Relaxed surfaces of V2O5 (P4/n)

Miller indices refer to the conventional cell with roughly a = 6.5 Å, c = 4.2 Å. A slab's termination, or an adsorbate's site, needn't be the most stable one. Unless it was free, the lattice is the bulk crystal's, which may come from another functional.

A (001) slab (30 O and 12 V atoms), relaxed in r2SCAN:
42
Lattice="6.4902 0 0 0 6.4902 0 0 0 25.1104" pbc="T T F"
O 4.868 0.2 7.31
O 1.623 1.623 7.288
O 4.868 3.045 7.31
O 0.2 4.868 7.31
O 3.045 4.868 7.31
V 4.868 4.868 7.767
V 4.868 1.623 8.271
V 1.623 4.868 8.271
V 1.623 1.623 8.853
O 3.468 1.623 9.246
O 6.267 1.623 9.246
O 1.623 3.468 9.246
O 1.623 6.267 9.246
O 4.868 4.868 9.344
O 1.623 1.623 11.537
O 4.868 0.212 11.589
O 4.868 3.033 11.589
O 0.212 4.868 11.589
O 3.033 4.868 11.589
V 4.868 4.868 11.995
V 4.868 1.623 12.555
V 1.623 4.868 12.555
V 1.623 1.623 13.116
O 3.457 1.623 13.521
O 6.278 1.623 13.521
O 1.623 3.457 13.521
O 1.623 6.278 13.521
O 4.868 4.868 13.574
O 1.623 1.623 15.767
O 4.868 0.223 15.864
O 4.868 3.022 15.864
O 0.223 4.868 15.864
O 3.022 4.868 15.864
V 4.868 4.868 16.258
V 4.868 1.623 16.84
V 1.623 4.868 16.84
V 1.623 1.623 17.344
O 3.445 1.623 17.8
O 6.29 1.623 17.8
O 1.623 3.445 17.8
O 4.868 4.868 17.822
O 1.623 6.29 17.8
